Relaxed surfaces of Al2Ge9 (Pmma)

Miller indices refer to the conventional cell with roughly a = 4.0 Å, b = 4.0 Å, c = 29.5 Å. A slab's termination, or an adsorbate's site, needn't be the most stable one. Unless it was free, the lattice is the bulk crystal's, which may come from another functional.

A (001) slab with Al2Ge6 beyond the crystal's formula (Al10Ge42), relaxed in r2SCAN:
52
Lattice="3.976 0 0 0 8.0053 0 0 0 46.2789" pbc="T T F"
Ge 2.982 2.209 6.944
Ge 2.982 5.796 6.944
Al 0.994 4.003 7.04
Ge 0.994 0 7.246
Al 0.994 2.052 8.941
Al 0.994 5.953 8.941
Al 2.982 0 9.178
Al 2.982 4.003 9.196
Ge 2.982 1.988 10.864
Ge 2.982 6.018 10.864
Ge 0.994 1.983 12.447
Ge 0.994 6.022 12.447
Ge 0.994 0 13.898
Ge 0.994 4.003 13.86
Ge 2.982 0 15.323
Ge 2.982 4.003 15.293
Ge 2.982 2.009 16.73
Ge 2.982 5.997 16.73
Ge 0.994 2.007 18.158
Ge 0.994 5.998 18.158
Ge 0.994 0 19.572
Ge 0.994 4.003 19.584
Ge 2.982 0 21.001
Ge 2.982 4.003 21.01
Ge 2.982 1.998 22.426
Ge 2.982 6.007 22.426
Ge 0.994 1.998 23.853
Ge 0.994 6.007 23.853
Ge 0.994 0 25.278
Ge 0.994 4.003 25.268
Ge 2.982 0 26.707
Ge 2.982 4.003 26.695
Ge 2.982 2.007 28.121
Ge 2.982 5.998 28.121
Ge 0.994 2.009 29.549
Ge 0.994 5.997 29.549
Ge 0.994 0 30.956
Ge 0.994 4.003 30.986
Ge 2.982 0 32.381
Ge 2.982 4.003 32.419
Ge 2.982 1.983 33.832
Ge 2.982 6.022 33.832
Ge 0.994 1.988 35.415
Ge 0.994 6.018 35.415
Al 0.994 0 37.101
Al 0.994 4.003 37.083
Al 2.982 2.052 37.338
Al 2.982 5.953 37.338
Ge 2.982 0 39.033
Al 2.982 4.003 39.238
Ge 0.994 2.209 39.335
Ge 0.994 5.796 39.335

A (001) slab with Al4Ge2 beyond the crystal's formula (Al8Ge20), relaxed in r2SCAN:
28
Lattice="3.976 0 0 0 4.0026 0 0 0 49.7623" pbc="T T F"
Ge 0.994 2.001 7.125
Al 0.994 0 8.799
Al 2.982 2.001 8.758
Al 0.994 2.001 10.738
Al 2.982 0 10.858
Ge 2.982 2.001 12.607
Ge 0.994 2.001 14.195
Ge 0.994 0 15.615
Ge 2.982 0 17.047
Ge 2.982 2.001 18.467
Ge 0.994 2.001 19.898
Ge 0.994 0 21.317
Ge 2.982 0 22.747
Ge 2.982 2.001 24.167
Ge 0.994 2.001 25.596
Ge 0.994 0 27.016
Ge 2.982 0 28.445
Ge 2.982 2.001 29.865
Ge 0.994 2.001 31.295
Ge 0.994 0 32.715
Ge 2.982 0 34.147
Ge 2.982 2.001 35.567
Ge 0.994 2.001 37.156
Al 0.994 0 38.904
Al 2.982 2.001 39.024
Al 2.982 0 40.964
Al 0.994 2.001 41.004
Ge 2.982 2.001 42.637

A (001) slab with Al4Ge4 beyond the crystal's formula (Al12Ge40), relaxed in r2SCAN:
52
Lattice="3.976 0 0 0 8.0053 0 0 0 46.2789" pbc="T T F"
Ge 2.982 5.452 6.803
Al 2.982 1.779 6.978
Al 0.994 3.688 6.997
Ge 0.994 7.927 7.244
Al 0.994 5.835 8.761
Al 0.994 1.963 9.044
Al 2.982 3.925 9.149
Al 2.982 7.986 9.232
Ge 2.982 5.96 10.8
Ge 2.982 1.992 10.919
Ge 0.994 6.007 12.38
Ge 0.994 2.004 12.501
Ge 0.994 4.037 13.871
Ge 0.994 7.974 13.875
Ge 2.982 4.019 15.299
Ge 2.982 7.992 15.304
Ge 2.982 2.004 16.71
Ge 2.982 6.004 16.741
Ge 0.994 2.003 18.143
Ge 0.994 6.004 18.166
Ge 0.994 0.007 19.574
Ge 0.994 3.998 19.577
Ge 2.982 0.005 21.003
Ge 2.982 3.998 21.005
Ge 2.982 2.001 22.431
Ge 2.982 6.005 22.419
Ge 0.994 6.004 23.848
Ge 0.994 2 23.86
Ge 0.994 4.007 25.274
Ge 0.994 8.001 25.276
Ge 2.982 4.008 26.702
Ge 2.982 7.998 26.705
Ge 2.982 2.002 28.113
Ge 2.982 6.002 28.136
Ge 0.994 2.002 29.538
Ge 0.994 6.001 29.569
Ge 0.994 0.014 30.975
Ge 0.994 3.986 30.98
Ge 2.982 0.031 32.404
Ge 2.982 3.968 32.407
Ge 2.982 6.002 33.777
Ge 2.982 1.999 33.898
Ge 0.994 6.013 35.36
Ge 0.994 2.045 35.479
Al 0.994 0.019 37.047
Al 0.994 4.08 37.13
Al 2.982 6.043 37.235
Al 2.982 2.17 37.518
Ge 2.982 0.079 39.035
Al 2.982 4.317 39.282
Al 0.994 6.226 39.301
Ge 0.994 2.553 39.476

A (001) slab with Al8Ge2 beyond the crystal's formula (Al16Ge38), relaxed in r2SCAN:
54
Lattice="4.0026 0 0 0 7.9521 0 0 0 49.7623" pbc="T T F"
Ge 2.001 2.984 7.157
Al 2.001 0.946 8.762
Al 0 2.983 8.838
Al 2.001 5.019 8.762
Al 0 6.959 8.872
Al 2.001 2.982 10.718
Al 2.001 6.959 10.74
Al 0 1.02 10.889
Al 0 4.945 10.889
Ge 2.001 0.96 12.621
Ge 2.001 5.003 12.621
Ge 2.001 2.982 14.154
Ge 2.001 6.957 14.225
Ge 0 2.982 15.589
Ge 0 6.957 15.64
Ge 0 1.004 17.045
Ge 0 4.959 17.045
Ge 2.001 1.005 18.467
Ge 2.001 4.959 18.468
Ge 2.001 2.981 19.907
Ge 2.001 6.958 19.886
Ge 0 2.981 21.324
Ge 0 6.959 21.31
Ge 0 0.99 22.748
Ge 0 4.974 22.745
Ge 2.001 0.992 24.169
Ge 2.001 4.972 24.164
Ge 2.001 2.984 25.594
Ge 2.001 6.956 25.598
Ge 0 2.986 27.014
Ge 0 6.955 27.018
Ge 0 0.995 28.438
Ge 0 4.969 28.453
Ge 2.001 0.995 29.855
Ge 2.001 4.97 29.876
Ge 2.001 2.971 31.296
Ge 2.001 6.969 31.295
Ge 0 2.972 32.718
Ge 0 6.969 32.717
Ge 0 4.971 34.122
Ge 0 0.994 34.173
Ge 2.001 4.971 35.537
Ge 2.001 0.994 35.608
Ge 2.001 3.016 37.141
Ge 2.001 6.925 37.142
Al 0 2.956 38.873
Al 0 6.983 38.873
Al 2.001 0.994 39.044
Al 2.001 4.969 39.023
Al 0 0.993 40.924
Al 0 4.969 40.89
Al 2.001 3.03 41
Al 2.001 6.909 41
Ge 2.001 0.993 42.605
